Relaxed structures from a DFT study of the reaction In (adatom) + Si (top layer) → In (top layer) + Si (adatom) (incorporation of an adatom) on clean Si(001)-2×1

They can include metastable forms and reference structures, such as a clean host or a free molecule. Learned potentials proposed many of the starting structures, and made any amorphous part.

A slab (H32InSi112, net moment 1 μB), relaxed in r2SCAN+rVV10 with the first 64 atoms held:
145
Lattice="15.3748 0 0 0 15.3748 0 0 0 25" pbc="T T F"
H 1.922 0.789 6
H 5.766 0.789 6
H 9.609 0.789 6
H 13.453 0.789 6
H 1.922 3.055 6
H 5.766 3.055 6
H 9.609 3.055 6
H 13.453 3.055 6
H 1.922 4.633 6
H 5.766 4.633 6
H 9.609 4.633 6
H 13.453 4.633 6
H 1.922 6.899 6
H 5.766 6.899 6
H 9.609 6.899 6
H 13.453 6.899 6
H 1.922 8.476 6
H 5.766 8.476 6
H 9.609 8.476 6
H 13.453 8.476 6
H 1.922 10.742 6
H 5.766 10.742 6
H 9.609 10.742 6
H 13.453 10.742 6
H 1.922 12.32 6
H 5.766 12.32 6
H 9.609 12.32 6
H 13.453 12.32 6
H 1.922 14.586 6
H 5.766 14.586 6
H 9.609 14.586 6
H 13.453 14.586 6
Si 1.922 1.922 6.968
Si 5.766 1.922 6.968
Si 9.609 1.922 6.968
Si 13.453 1.922 6.968
Si 1.922 5.766 6.968
Si 5.766 5.766 6.968
Si 9.609 5.766 6.968
Si 13.453 5.766 6.968
Si 1.922 9.609 6.968
Si 5.766 9.609 6.968
Si 9.609 9.609 6.968
Si 13.453 9.609 6.968
Si 1.922 13.453 6.968
Si 5.766 13.453 6.968
Si 9.609 13.453 6.968
Si 13.453 13.453 6.968
Si 0 1.922 8.327
Si 3.844 1.922 8.327
Si 7.687 1.922 8.327
Si 11.531 1.922 8.327
Si 0 5.766 8.327
Si 3.844 5.766 8.327
Si 7.687 5.766 8.327
Si 11.531 5.766 8.327
Si 0 9.609 8.327
Si 3.844 9.609 8.327
Si 7.687 9.609 8.327
Si 11.531 9.609 8.327
Si 0 13.453 8.327
Si 3.844 13.453 8.327
Si 7.687 13.453 8.327
Si 11.531 13.453 8.327
Si 3.905 0.001 9.681
Si 7.658 0.004 9.68
Si 11.578 -0.001 9.685
Si 15.358 0.002 9.681
Si 3.867 3.844 9.685
Si 7.636 3.841 9.69
Si 11.549 3.843 9.684
Si 15.316 3.845 9.68
Si 3.91 7.689 9.683
Si 7.675 7.689 9.69
Si 11.59 7.689 9.687
Si 15.357 7.689 9.689
Si 3.862 11.53 9.684
Si 7.624 11.528 9.682
Si 11.545 11.529 9.682
Si 15.317 11.527 9.674
Si 1.95 0.002 10.94
Si 9.617 0.001 10.943
Si 1.896 3.847 10.937
Si 1.955 7.69 10.942
Si 1.891 11.529 10.937
Si 9.58 11.512 10.942
Si 9.594 3.834 10.96
Si 9.64 7.693 10.958
Si 5.785 0.002 11.143
Si 13.477 0.006 11.128
Si 5.743 3.846 11.144
Si 13.429 3.852 11.134
Si 5.796 7.693 11.143
Si 13.477 7.692 11.147
Si 5.736 11.528 11.141
Si 13.434 11.516 11.122
Si 9.508 13.445 12.23
Si 1.926 1.926 12.265
Si 9.591 1.904 12.288
Si 1.923 5.766 12.267
Si 9.613 5.763 12.273
Si 1.923 9.612 12.271
Si 9.615 9.609 12.296
Si 1.915 13.452 12.262
Si 13.474 1.929 12.536
Si 5.769 5.771 12.55
Si 13.481 13.444 12.504
Si 5.755 13.451 12.544
Si 5.769 1.926 12.552
Si 13.452 5.767 12.555
Si 5.776 9.612 12.556
Si 13.448 9.615 12.56
Si 11.396 13.463 13.626
Si 3.739 1.818 13.801
Si 11.45 1.898 13.788
Si 0.114 2.039 13.802
Si 7.798 2.002 13.804
Si 0.108 5.66 13.802
Si 7.798 5.683 13.8
Si 3.74 5.875 13.803
Si 11.427 5.891 13.812
Si 3.742 9.507 13.806
Si 11.421 9.529 13.818
Si 0.105 9.72 13.804
Si 7.796 9.741 13.829
Si 0.104 13.341 13.802
Si 7.768 13.344 13.793
Si 3.729 13.557 13.796
Si 0.986 0.002 14.528
Si 2.854 3.847 14.537
Si 0.988 7.691 14.537
Si 8.684 7.714 14.537
Si 2.85 11.531 14.544
Si 10.504 3.888 14.553
Si 10.613 11.532 14.737
Si 8.377 15.35 14.826
Si 10.752 15.338 14.935
Si 8.289 3.849 15.233
Si 3.206 -0.001 15.251
Si 0.63 3.849 15.268
Si 3.212 7.69 15.259
Si 10.905 7.704 15.256
Si 0.619 11.531 15.27
Si 8.263 11.565 15.3
In 11.324 13.331 16.678

A slab (H32InSi112, net moment 1 μB), relaxed in r2SCAN+rVV10 with the first 64 atoms held:
145
Lattice="15.3748 0 0 0 15.3748 0 0 0 25" pbc="T T F"
H 1.922 0.789 6
H 5.766 0.789 6
H 9.609 0.789 6
H 13.453 0.789 6
H 1.922 3.055 6
H 5.766 3.055 6
H 9.609 3.055 6
H 13.453 3.055 6
H 1.922 4.633 6
H 5.766 4.633 6
H 9.609 4.633 6
H 13.453 4.633 6
H 1.922 6.899 6
H 5.766 6.899 6
H 9.609 6.899 6
H 13.453 6.899 6
H 1.922 8.476 6
H 5.766 8.476 6
H 9.609 8.476 6
H 13.453 8.476 6
H 1.922 10.742 6
H 5.766 10.742 6
H 9.609 10.742 6
H 13.453 10.742 6
H 1.922 12.32 6
H 5.766 12.32 6
H 9.609 12.32 6
H 13.453 12.32 6
H 1.922 14.586 6
H 5.766 14.586 6
H 9.609 14.586 6
H 13.453 14.586 6
Si 1.922 1.922 6.968
Si 5.766 1.922 6.968
Si 9.609 1.922 6.968
Si 13.453 1.922 6.968
Si 1.922 5.766 6.968
Si 5.766 5.766 6.968
Si 9.609 5.766 6.968
Si 13.453 5.766 6.968
Si 1.922 9.609 6.968
Si 5.766 9.609 6.968
Si 9.609 9.609 6.968
Si 13.453 9.609 6.968
Si 1.922 13.453 6.968
Si 5.766 13.453 6.968
Si 9.609 13.453 6.968
Si 13.453 13.453 6.968
Si 0 1.922 8.327
Si 3.844 1.922 8.327
Si 7.687 1.922 8.327
Si 11.531 1.922 8.327
Si 0 5.766 8.327
Si 3.844 5.766 8.327
Si 7.687 5.766 8.327
Si 11.531 5.766 8.327
Si 0 9.609 8.327
Si 3.844 9.609 8.327
Si 7.687 9.609 8.327
Si 11.531 9.609 8.327
Si 0 13.453 8.327
Si 3.844 13.453 8.327
Si 7.687 13.453 8.327
Si 11.531 13.453 8.327
Si 3.876 3.85 9.65
Si 7.64 0 9.681
Si 7.678 3.848 9.688
Si 11.571 3.849 9.697
Si 15.358 3.844 9.673
Si 3.881 7.684 9.698
Si 7.648 7.682 9.704
Si 11.536 7.68 9.706
Si 15.32 7.689 9.673
Si 3.902 11.541 9.673
Si 7.681 11.531 9.698
Si 11.57 11.536 9.704
Si 15.358 11.534 9.678
Si 3.845 15.363 9.666
Si 11.555 15.37 9.682
Si 15.321 15.371 9.671
Si 1.945 3.844 10.933
Si 1.899 7.689 10.935
Si 1.951 11.533 10.933
Si 1.892 15.373 10.941
Si 9.625 3.859 10.999
Si 9.581 7.652 11.018
Si 9.623 11.52 11.016
Si 9.596 15.367 10.953
Si 13.486 3.844 11.116
Si 5.751 3.863 11.064
Si 13.442 7.697 11.128
Si 13.485 11.539 11.128
Si 5.785 11.558 11.122
Si 5.722 15.347 11.09
Si 13.446 15.363 11.121
Si 5.767 7.677 11.17
Si 1.945 1.924 12.261
Si 9.682 1.91 12.274
Si 1.921 5.765 12.258
Si 1.922 9.612 12.259
Si 9.626 9.575 12.342
Si 1.929 13.45 12.265
Si 9.621 13.478 12.333
Si 5.69 1.925 12.394
Si 9.569 5.741 12.406
Si 13.522 1.917 12.499
Si 13.488 5.762 12.512
Si 5.733 9.65 12.518
Si 13.466 9.627 12.529
Si 13.471 13.453 12.541
Si 5.749 5.714 12.553
Si 5.77 13.471 12.561
Si 7.712 1.876 13.547
Si 11.524 1.913 13.743
Si 0.137 1.815 13.79
Si 3.768 2.031 13.789
Si 3.726 5.643 13.794
Si 11.507 5.804 13.804
Si 0.114 5.874 13.794
Si 0.109 9.512 13.788
Si 3.73 9.73 13.796
Si 7.721 9.737 13.787
Si 11.476 9.664 13.817
Si 3.741 13.345 13.801
Si 11.455 13.393 13.803
Si 0.117 13.567 13.802
Si 7.696 5.532 13.911
Si 7.769 13.628 13.889
Si 2.876 0.007 14.526
Si 1.008 3.847 14.526
Si 2.864 7.687 14.521
Si 0.996 11.537 14.534
Si 8.766 11.646 14.535
Si 10.867 3.83 14.886
Si 10.911 15.373 14.917
Si 8.548 0.166 15.029
Si 8.502 3.613 15.005
In 8.605 7.66 14.998
Si 11.19 7.723 15.099
Si 0.639 7.695 15.24
Si 10.98 11.538 15.203
Si 0.652 0.008 15.258
Si 3.234 3.834 15.261
Si 3.22 11.535 15.268
Si 7.195 1.878 15.9

A slab (H32InSi112, net moment 1 μB), relaxed in r2SCAN+rVV10 with the first 64 atoms held:
145
Lattice="15.3748 0 0 0 15.3748 0 0 0 25" pbc="T T F"
H 1.922 0.789 6
H 5.766 0.789 6
H 9.609 0.789 6
H 13.453 0.789 6
H 1.922 3.055 6
H 5.766 3.055 6
H 9.609 3.055 6
H 13.453 3.055 6
H 1.922 4.633 6
H 5.766 4.633 6
H 9.609 4.633 6
H 13.453 4.633 6
H 1.922 6.899 6
H 5.766 6.899 6
H 9.609 6.899 6
H 13.453 6.899 6
H 1.922 8.476 6
H 5.766 8.476 6
H 9.609 8.476 6
H 13.453 8.476 6
H 1.922 10.742 6
H 5.766 10.742 6
H 9.609 10.742 6
H 13.453 10.742 6
H 1.922 12.32 6
H 5.766 12.32 6
H 9.609 12.32 6
H 13.453 12.32 6
H 1.922 14.586 6
H 5.766 14.586 6
H 9.609 14.586 6
H 13.453 14.586 6
Si 1.922 1.922 6.968
Si 5.766 1.922 6.968
Si 9.609 1.922 6.968
Si 13.453 1.922 6.968
Si 1.922 5.766 6.968
Si 5.766 5.766 6.968
Si 9.609 5.766 6.968
Si 13.453 5.766 6.968
Si 1.922 9.609 6.968
Si 5.766 9.609 6.968
Si 9.609 9.609 6.968
Si 13.453 9.609 6.968
Si 1.922 13.453 6.968
Si 5.766 13.453 6.968
Si 9.609 13.453 6.968
Si 13.453 13.453 6.968
Si 0 1.922 8.327
Si 3.844 1.922 8.327
Si 7.687 1.922 8.327
Si 11.531 1.922 8.327
Si 0 5.766 8.327
Si 3.844 5.766 8.327
Si 7.687 5.766 8.327
Si 11.531 5.766 8.327
Si 0 9.609 8.327
Si 3.844 9.609 8.327
Si 7.687 9.609 8.327
Si 11.531 9.609 8.327
Si 0 13.453 8.327
Si 3.844 13.453 8.327
Si 7.687 13.453 8.327
Si 11.531 13.453 8.327
Si 3.881 0.009 9.653
Si 7.673 0.004 9.684
Si 11.59 0.004 9.685
Si 15.364 0.001 9.673
Si 3.873 3.835 9.69
Si 7.646 3.844 9.701
Si 11.537 3.838 9.699
Si 15.321 3.841 9.673
Si 3.912 7.69 9.683
Si 7.682 7.695 9.708
Si 11.567 7.696 9.713
Si 15.36 7.687 9.677
Si 3.84 11.523 9.662
Si 7.641 11.527 9.686
Si 11.548 11.526 9.686
Si 15.319 11.529 9.669
Si 1.949 -0.001 10.936
Si 1.898 3.84 10.936
Si 1.952 7.684 10.933
Si 1.889 11.529 10.938
Si 9.637 0.031 10.962
Si 9.586 3.852 11.007
Si 9.623 7.733 11.038
Si 9.595 11.531 10.97
Si 5.755 0.019 11.077
Si 13.495 0 11.118
Si 13.438 3.836 11.121
Si 5.795 7.689 11.15
Si 13.487 7.684 11.128
Si 5.715 11.499 11.083
Si 13.441 11.525 11.114
Si 5.753 3.814 11.153
Si 1.929 1.918 12.263
Si 1.92 5.762 12.258
Si 9.602 5.776 12.347
Si 1.916 9.604 12.259
Si 1.936 13.452 12.262
Si 9.67 13.47 12.253
Si 9.593 1.93 12.358
Si 9.563 9.687 12.412
Si 5.682 13.451 12.395
Si 13.483 1.915 12.523
Si 5.736 5.746 12.532
Si 13.469 5.753 12.52
Si 5.742 9.627 12.549
Si 13.474 9.612 12.523
Si 13.505 13.447 12.501
Si 5.768 1.873 12.568
Si 7.707 13.492 13.541
Si 11.502 13.554 13.746
Si 3.737 1.794 13.804
Si 11.49 1.765 13.804
Si 0.117 2.022 13.795
Si 0.107 5.656 13.788
Si 7.72 5.669 13.802
Si 3.725 5.866 13.794
Si 11.491 5.91 13.823
Si 3.723 9.493 13.792
Si 0.109 9.716 13.796
Si 0.124 13.345 13.789
Si 3.759 13.555 13.79
Si 7.771 1.706 13.887
Si 11.517 9.435 13.865
Si 7.686 9.763 13.902
Si 2.856 3.83 14.528
Si 10.739 3.825 14.525
Si 0.986 7.684 14.53
Si 2.864 11.531 14.52
Si 10.714 11.508 14.479
Si 1.006 15.37 14.53
Si 8.45 3.73 14.814
In 8.773 7.703 15.014
Si 8.412 11.717 14.983
Si 8.639 15.181 15.01
Si 0.633 3.841 15.246
Si 0.64 11.534 15.25
Si 3.211 7.681 15.258
Si 11.022 15.319 15.267
Si 3.233 15.356 15.264
Si 11.359 7.662 15.439
Si 7.222 13.534 15.896

A slab (H32InSi112, net moment 1 μB), relaxed in r2SCAN+rVV10 with the first 64 atoms held:
145
Lattice="15.3748 0 0 0 15.3748 0 0 0 25" pbc="T T F"
H 1.922 0.789 6
H 5.766 0.789 6
H 9.609 0.789 6
H 13.453 0.789 6
H 1.922 3.055 6
H 5.766 3.055 6
H 9.609 3.055 6
H 13.453 3.055 6
H 1.922 4.633 6
H 5.766 4.633 6
H 9.609 4.633 6
H 13.453 4.633 6
H 1.922 6.899 6
H 5.766 6.899 6
H 9.609 6.899 6
H 13.453 6.899 6
H 1.922 8.476 6
H 5.766 8.476 6
H 9.609 8.476 6
H 13.453 8.476 6
H 1.922 10.742 6
H 5.766 10.742 6
H 9.609 10.742 6
H 13.453 10.742 6
H 1.922 12.32 6
H 5.766 12.32 6
H 9.609 12.32 6
H 13.453 12.32 6
H 1.922 14.586 6
H 5.766 14.586 6
H 9.609 14.586 6
H 13.453 14.586 6
Si 1.922 1.922 6.968
Si 5.766 1.922 6.968
Si 9.609 1.922 6.968
Si 13.453 1.922 6.968
Si 1.922 5.766 6.968
Si 5.766 5.766 6.968
Si 9.609 5.766 6.968
Si 13.453 5.766 6.968
Si 1.922 9.609 6.968
Si 5.766 9.609 6.968
Si 9.609 9.609 6.968
Si 13.453 9.609 6.968
Si 1.922 13.453 6.968
Si 5.766 13.453 6.968
Si 9.609 13.453 6.968
Si 13.453 13.453 6.968
Si 0 1.922 8.327
Si 3.844 1.922 8.327
Si 7.687 1.922 8.327
Si 11.531 1.922 8.327
Si 0 5.766 8.327
Si 3.844 5.766 8.327
Si 7.687 5.766 8.327
Si 11.531 5.766 8.327
Si 0 9.609 8.327
Si 3.844 9.609 8.327
Si 7.687 9.609 8.327
Si 11.531 9.609 8.327
Si 0 13.453 8.327
Si 3.844 13.453 8.327
Si 7.687 13.453 8.327
Si 11.531 13.453 8.327
Si 7.665 0.003 9.677
Si 11.595 0.001 9.681
Si 3.843 3.844 9.69
Si 7.641 3.847 9.688
Si 11.561 3.849 9.698
Si 15.324 3.845 9.685
Si 3.911 7.689 9.685
Si 7.689 7.68 9.695
Si 11.565 7.675 9.68
Si 15.37 7.692 9.684
Si 3.863 11.536 9.68
Si 7.639 11.53 9.685
Si 11.525 11.543 9.668
Si 15.324 11.533 9.672
Si 3.88 15.364 9.687
Si 15.357 15.367 9.686
Si 9.634 0.002 10.932
Si 1.899 11.513 10.945
Si 1.883 3.863 10.979
Si 9.596 3.876 10.967
Si 1.963 7.673 10.959
Si 9.639 7.682 10.999
Si 9.587 11.513 10.968
Si 1.931 15.348 10.977
Si 13.486 0.001 11.139
Si 5.734 3.838 11.117
Si 5.807 7.684 11.13
Si 13.464 7.669 11.088
Si 5.744 11.528 11.123
Si 13.412 11.57 11.073
Si 5.778 15.365 11.117
Si 13.452 3.865 11.152
Si 1.906 1.914 12.276
Si 9.624 1.934 12.255
Si 1.891 5.783 12.331
Si 1.992 9.605 12.277
Si 9.61 9.611 12.332
Si 1.891 13.4 12.314
Si 9.61 13.463 12.261
Si 9.61 5.752 12.366
Si 13.375 9.634 12.387
Si 5.719 1.906 12.514
Si 13.473 1.925 12.535
Si 5.731 5.748 12.517
Si 5.822 9.615 12.522
Si 13.432 13.447 12.541
Si 5.777 13.454 12.528
Si 13.507 5.795 12.564
Si 0.018 9.617 13.549
Si 7.748 1.883 13.737
Si 3.714 1.819 13.799
Si 11.451 1.816 13.775
Si 0.101 2.045 13.82
Si 7.708 5.693 13.793
Si 3.743 5.882 13.805
Si 3.832 9.445 13.785
Si 11.494 9.497 13.826
Si 7.79 9.766 13.819
Si 7.791 13.347 13.798
Si 3.762 13.548 13.798
Si 11.416 13.559 13.794
Si 0.132 5.83 13.896
Si 11.526 5.975 13.852
Si 0.047 13.333 13.857
Si 2.855 3.866 14.533
Si 10.732 3.902 14.504
Si 3.025 11.471 14.501
Si 10.551 11.515 14.518
Si 8.714 15.32 14.523
Si 0.967 0 14.566
Si 8.443 3.79 14.851
In 8.795 7.709 14.992
Si 0.917 7.839 14.983
Si 0.728 11.368 15.04
Si 0.642 3.894 15.224
Si 8.327 11.566 15.245
Si 3.198 15.363 15.234
Si 10.935 0.009 15.263
Si 3.3 7.693 15.288
Si 11.392 7.739 15.431
Si 14.879 9.495 15.897

A slab (H32InSi112, net moment 1 μB), relaxed in r2SCAN+rVV10 with the first 64 atoms held:
145
Lattice="15.3748 0 0 0 15.3748 0 0 0 25" pbc="T T F"
H 1.922 0.789 6
H 5.766 0.789 6
H 9.609 0.789 6
H 13.453 0.789 6
H 1.922 3.055 6
H 5.766 3.055 6
H 9.609 3.055 6
H 13.453 3.055 6
H 1.922 4.633 6
H 5.766 4.633 6
H 9.609 4.633 6
H 13.453 4.633 6
H 1.922 6.899 6
H 5.766 6.899 6
H 9.609 6.899 6
H 13.453 6.899 6
H 1.922 8.476 6
H 5.766 8.476 6
H 9.609 8.476 6
H 13.453 8.476 6
H 1.922 10.742 6
H 5.766 10.742 6
H 9.609 10.742 6
H 13.453 10.742 6
H 1.922 12.32 6
H 5.766 12.32 6
H 9.609 12.32 6
H 13.453 12.32 6
H 1.922 14.586 6
H 5.766 14.586 6
H 9.609 14.586 6
H 13.453 14.586 6
Si 1.922 1.922 6.968
Si 5.766 1.922 6.968
Si 9.609 1.922 6.968
Si 13.453 1.922 6.968
Si 1.922 5.766 6.968
Si 5.766 5.766 6.968
Si 9.609 5.766 6.968
Si 13.453 5.766 6.968
Si 1.922 9.609 6.968
Si 5.766 9.609 6.968
Si 9.609 9.609 6.968
Si 13.453 9.609 6.968
Si 1.922 13.453 6.968
Si 5.766 13.453 6.968
Si 9.609 13.453 6.968
Si 13.453 13.453 6.968
Si 0 1.922 8.327
Si 3.844 1.922 8.327
Si 7.687 1.922 8.327
Si 11.531 1.922 8.327
Si 0 5.766 8.327
Si 3.844 5.766 8.327
Si 7.687 5.766 8.327
Si 11.531 5.766 8.327
Si 0 9.609 8.327
Si 3.844 9.609 8.327
Si 7.687 9.609 8.327
Si 11.531 9.609 8.327
Si 0 13.453 8.327
Si 3.844 13.453 8.327
Si 7.687 13.453 8.327
Si 11.531 13.453 8.327
Si 3.857 0.003 9.691
Si 7.614 0.002 9.686
Si 11.547 -0.001 9.687
Si 15.331 0.007 9.698
Si 3.878 3.838 9.672
Si 7.694 3.834 9.674
Si 11.575 3.841 9.681
Si 15.354 3.837 9.677
Si 3.866 7.688 9.682
Si 7.664 7.7 9.669
Si 11.548 7.69 9.684
Si 15.325 7.688 9.681
Si 3.888 11.534 9.681
Si 7.665 11.526 9.703
Si 11.574 11.532 9.685
Si 15.37 11.529 9.69
Si 9.571 15.37 10.936
Si 1.911 0.018 10.985
Si 1.93 3.838 10.958
Si 9.638 3.862 10.98
Si 1.902 7.687 10.954
Si 9.595 7.688 10.97
Si 1.954 11.509 10.979
Si 9.632 11.51 10.983
Si 13.43 -0.001 11.139
Si 5.792 3.792 11.063
Si 13.469 3.821 11.11
Si 5.779 7.726 11.087
Si 13.432 7.693 11.121
Si 5.761 11.543 11.139
Si 13.476 11.551 11.113
Si 5.726 0.004 11.154
Si 9.602 1.913 12.276
Si 1.921 1.951 12.329
Si 5.803 5.741 12.349
Si 1.846 5.765 12.267
Si 9.608 5.789 12.327
Si 1.967 9.576 12.318
Si 9.629 9.582 12.33
Si 1.932 13.449 12.284
Si 9.604 13.457 12.284
Si 13.449 1.915 12.543
Si 13.399 5.745 12.479
Si 5.706 9.624 12.542
Si 13.43 9.639 12.499
Si 13.457 13.455 12.546
Si 5.763 1.933 12.565
Si 5.759 13.459 12.566
Si 3.809 5.77 13.543
Si 0.009 5.758 13.74
Si 0.066 9.588 13.748
Si 0.094 1.849 13.806
Si 7.784 1.76 13.82
Si 11.428 2.016 13.802
Si 7.682 5.669 13.761
Si 11.449 5.707 13.809
Si 7.713 9.719 13.769
Si 11.466 9.669 13.821
Si 3.735 13.353 13.827
Si 11.436 13.361 13.809
Si 0.109 13.552 13.805
Si 7.781 13.62 13.831
Si 3.759 2.055 13.879
Si 3.725 9.596 13.894
Si 8.712 3.748 14.482
Si 8.729 11.642 14.501
Si 2.834 0.012 14.573
Si 10.539 0.002 14.554
Si 1.023 11.546 14.551
Si 0.648 3.844 14.891
Si 0.702 7.661 14.898
Si 3.009 4.023 15.026
Si 3.074 7.555 14.994
In 8.68 7.684 14.982
Si 11.253 7.683 15.068
Si 0.613 0.009 15.219
Si 10.92 3.852 15.224
Si 10.939 11.529 15.236
Si 8.311 0.006 15.315
Si 3.231 11.507 15.255
Si 4.339 5.768 15.897

A slab (H32InSi112, net moment 1 μB), relaxed in r2SCAN+rVV10 with the first 64 atoms held:
145
Lattice="15.3748 0 0 0 15.3748 0 0 0 25" pbc="T T F"
H 1.922 0.789 6
H 5.766 0.789 6
H 9.609 0.789 6
H 13.453 0.789 6
H 1.922 3.055 6
H 5.766 3.055 6
H 9.609 3.055 6
H 13.453 3.055 6
H 1.922 4.633 6
H 5.766 4.633 6
H 9.609 4.633 6
H 13.453 4.633 6
H 1.922 6.899 6
H 5.766 6.899 6
H 9.609 6.899 6
H 13.453 6.899 6
H 1.922 8.476 6
H 5.766 8.476 6
H 9.609 8.476 6
H 13.453 8.476 6
H 1.922 10.742 6
H 5.766 10.742 6
H 9.609 10.742 6
H 13.453 10.742 6
H 1.922 12.32 6
H 5.766 12.32 6
H 9.609 12.32 6
H 13.453 12.32 6
H 1.922 14.586 6
H 5.766 14.586 6
H 9.609 14.586 6
H 13.453 14.586 6
Si 1.922 1.922 6.968
Si 5.766 1.922 6.968
Si 9.609 1.922 6.968
Si 13.453 1.922 6.968
Si 1.922 5.766 6.968
Si 5.766 5.766 6.968
Si 9.609 5.766 6.968
Si 13.453 5.766 6.968
Si 1.922 9.609 6.968
Si 5.766 9.609 6.968
Si 9.609 9.609 6.968
Si 13.453 9.609 6.968
Si 1.922 13.453 6.968
Si 5.766 13.453 6.968
Si 9.609 13.453 6.968
Si 13.453 13.453 6.968
Si 0 1.922 8.327
Si 3.844 1.922 8.327
Si 7.687 1.922 8.327
Si 11.531 1.922 8.327
Si 0 5.766 8.327
Si 3.844 5.766 8.327
Si 7.687 5.766 8.327
Si 11.531 5.766 8.327
Si 0 9.609 8.327
Si 3.844 9.609 8.327
Si 7.687 9.609 8.327
Si 11.531 9.609 8.327
Si 0 13.453 8.327
Si 3.844 13.453 8.327
Si 7.687 13.453 8.327
Si 11.531 13.453 8.327
Si 3.877 0.002 9.663
Si 7.645 0.002 9.682
Si 11.554 -0.001 9.701
Si 15.36 0.009 9.666
Si 3.868 3.84 9.684
Si 7.67 3.841 9.715
Si 11.555 3.842 9.691
Si 15.312 3.838 9.683
Si 3.891 7.688 9.668
Si 7.679 7.692 9.696
Si 11.572 7.69 9.705
Si 15.343 7.69 9.687
Si 3.867 11.535 9.679
Si 7.653 11.527 9.696
Si 11.555 11.532 9.676
Si 15.345 11.522 9.652
Si 1.938 0 10.938
Si 1.896 3.842 10.936
Si 1.943 7.687 10.932
Si 1.903 11.53 10.937
Si 9.58 0.004 10.984
Si 9.633 3.846 11.018
Si 9.624 7.702 11.009
Si 9.613 11.513 10.975
Si 5.745 0.006 11.105
Si 13.485 0.021 11.096
Si 5.75 3.835 11.135
Si 13.429 3.826 11.147
Si 5.772 7.691 11.109
Si 5.745 11.543 11.125
Si 13.469 11.498 11.068
Si 13.47 7.694 11.153
Si 1.913 1.922 12.264
Si 1.917 5.766 12.259
Si 1.923 9.607 12.26
Si 9.535 13.433 12.299
Si 1.904 13.451 12.262
Si 9.627 1.919 12.365
Si 9.65 5.776 12.358
Si 9.685 9.63 12.361
Si 13.535 13.437 12.393
Si 5.735 1.905 12.534
Si 5.725 5.772 12.509
Si 13.461 5.753 12.537
Si 5.725 9.615 12.503
Si 13.457 9.637 12.546
Si 5.71 13.475 12.516
Si 13.446 1.893 12.567
Si 11.523 13.448 13.558
Si 7.732 1.734 13.816
Si 3.72 1.801 13.802
Si 0.102 2.026 13.797
Si 0.106 5.66 13.791
Si 7.712 5.79 13.783
Si 3.725 5.879 13.793
Si 3.73 9.499 13.796
Si 0.108 9.72 13.787
Si 7.73 9.673 13.751
Si 0.081 13.343 13.789
Si 3.71 13.57 13.794
Si 7.68 13.681 13.817
Si 11.451 1.764 13.893
Si 11.498 5.914 13.864
Si 11.502 9.575 13.915
Si 8.553 11.677 14.434
Si 2.854 3.842 14.524
Si 8.521 3.776 14.472
Si 0.983 7.691 14.531
Si 2.842 11.532 14.52
Si 0.967 15.366 14.53
Si 10.812 3.847 14.788
In 8.959 7.735 15.028
Si 10.85 11.641 14.996
Si 10.606 15.185 15.027
Si 0.632 3.845 15.248
Si 0.616 11.533 15.246
Si 8.223 0.005 15.333
Si 3.211 7.688 15.261
Si 3.191 15.368 15.27
Si 11.517 7.723 15.458
Si 12.009 13.512 15.908
